Relaxed point defects in SiAl2Co3 (P-3m1)

Each is one defect in a periodic cell, named by the atoms that it adds and removes. Nearby atoms may have rearranged, and its site needn't be the most stable one. Unless it was free, the lattice is the bulk crystal's, which may come from another functional.

One Al vacancy (Al23Co36Si12, net moment 20 μB), relaxed in r2SCAN:
71
Lattice="7.914 0 -4.8559 -3.957 6.8537 -4.8559 3.957 6.8537 4.8559" pbc="T T T"
Co 3.934 6.889 -7.302
Al 3.942 4.581 -6.512
Al 5.927 7.984 -6.493
Al 1.982 8.11 -6.523
Co 1.961 5.744 -5.634
Co 5.922 5.694 -5.61
Co 3.975 9.117 -5.623
Si 5.925 3.425 -4.856
Si 3.945 6.848 -4.856
Si -0.026 6.861 -4.847
Si 1.962 10.282 -4.834
Si 5.931 10.273 -4.85
Co 5.948 1.13 -4.112
Co 7.926 4.546 -4.114
Co -0.006 4.574 -4.1
Co 3.916 4.586 -4.124
Co -2.032 8.011 -4.081
Co 1.966 8.004 -4.108
Co 5.924 7.97 -4.083
Co 3.936 11.417 -4.104
Co 7.897 11.414 -4.096
Al 4.011 2.325 -3.209
Co 7.826 2.328 -3.207
Al 5.92 5.638 -3.21
Al -1.995 5.709 -3.216
Al 1.969 5.717 -3.223
Al -0.018 9.137 -3.206
Al 3.95 9.126 -3.215
Al 7.901 9.123 -3.214
Al 5.92 12.563 -3.224
Co 3.971 0.035 -2.42
Co 2.005 3.425 -2.444
Co 9.844 3.412 -2.435
Co 3.963 6.821 -2.421
Co 7.88 6.814 -2.431
Co -0.012 6.85 -2.429
Co 1.971 10.279 -2.425
Co 5.922 10.28 -2.427
Co 9.879 10.276 -2.428
Al 4.025 4.523 -1.656
Al 7.816 4.502 -1.665
Al -0.001 4.563 -1.656
Al 9.873 7.982 -1.656
Al 1.969 1.144 -1.638
Al 1.974 7.988 -1.644
Al 5.93 7.994 -1.638
Al -0.023 11.414 -1.644
Al 3.947 11.432 -1.645
Co 1.991 5.697 -0.776
Co 9.854 5.691 -0.774
Co -0.01 9.129 -0.761
Co 3.955 9.138 -0.763
Co 7.907 9.146 -0.752
Co 1.966 12.564 -0.764
Co -0.009 2.279 -0.749
Co 3.925 2.274 -0.739
Co 5.928 5.739 -0.734
Si 1.98 3.423 -0.007
Si -0.004 6.838 -0.003
Si 11.856 6.833 -0.016
Si 3.951 6.856 0.004
Si 7.915 6.855 -0.001
Si 1.966 10.275 0.002
Si 5.922 10.292 -0.011
Co 3.961 4.568 0.75
Co 1.97 7.989 0.758
Co 5.948 8.01 0.77
Al 1.969 5.704 1.635
Al 3.952 9.14 1.643
Al 5.937 5.719 1.653
Co 3.95 6.851 2.419

One Si vacancy (Al24Co36Si11, net moment 19.4 μB), relaxed in r2SCAN:
71
Lattice="7.914 0 -4.8559 -3.957 6.8537 -4.8559 3.957 6.8537 4.8559" pbc="T T T"
Co 3.957 6.854 -7.259
Al 3.965 4.56 -6.491
Al 1.967 7.994 -6.491
Al 5.939 8.007 -6.491
Co 1.979 5.706 -5.614
Co 5.941 5.714 -5.614
Co 3.952 9.141 -5.614
Si 1.986 3.426 -4.858
Si 3.957 6.854 -4.86
Si 5.936 3.442 -4.845
Si 0.013 6.846 -4.845
Si 5.923 10.274 -4.845
Co 5.911 1.158 -4.083
Co 0.01 4.54 -4.082
Co 3.958 4.567 -4.09
Co 7.935 4.592 -4.082
Co -1.952 8.01 -4.083
Co 1.976 7.997 -4.09
Co 5.937 7.998 -4.09
Co 3.927 11.429 -4.082
Co 7.913 11.394 -4.083
Al 3.95 2.284 -3.212
Al 7.921 2.282 -3.206
Al -1.984 5.707 -3.206
Al 1.977 5.704 -3.213
Al 5.943 5.714 -3.213
Al 0.003 9.145 -3.212
Al 3.952 9.143 -3.213
Al 7.919 9.133 -3.212
Al 5.935 12.572 -3.206
Co 1.962 3.4 -2.431
Co 5.929 3.431 -2.42
Co 0.007 6.857 -2.42
Co 3.957 6.854 -2.426
Co 7.946 6.853 -2.431
Co 1.964 10.309 -2.431
Co 5.936 10.273 -2.42
Al 3.947 4.563 -1.65
Al 1.978 8.008 -1.65
Al 5.946 7.99 -1.65
Al 1.896 1.097 -1.637
Al 0.002 4.573 -1.636
Al 7.91 4.569 -1.636
Al 9.973 7.948 -1.637
Al 3.96 11.419 -1.636
Al 0.002 11.517 -1.637
Co 3.941 2.276 -0.767
Co 1.989 5.723 -0.754
Co 5.92 5.715 -0.754
Co 3.962 9.123 -0.754
Co 7.929 9.128 -0.767
Co 0.001 9.157 -0.767
Co 0.001 2.335 -0.735
Co 9.849 5.687 -0.735
Co 2.022 12.539 -0.735
Si 1.983 3.436 0.007
Si 5.931 3.421 -0.002
Si -0.002 6.86 -0.002
Si 3.957 6.854 0.008
Si 7.904 6.853 0.007
Si 1.984 10.273 0.007
Co 3.957 4.547 0.735
Co 1.96 8.008 0.735
Co 5.955 8.007 0.735
Al 2.047 5.749 1.652
Al 5.869 5.752 1.652
Al 3.956 9.06 1.652
Co 2.002 3.456 2.437
Co 7.877 6.86 2.437
Co 1.992 10.246 2.437
Co 3.957 6.854 4.817
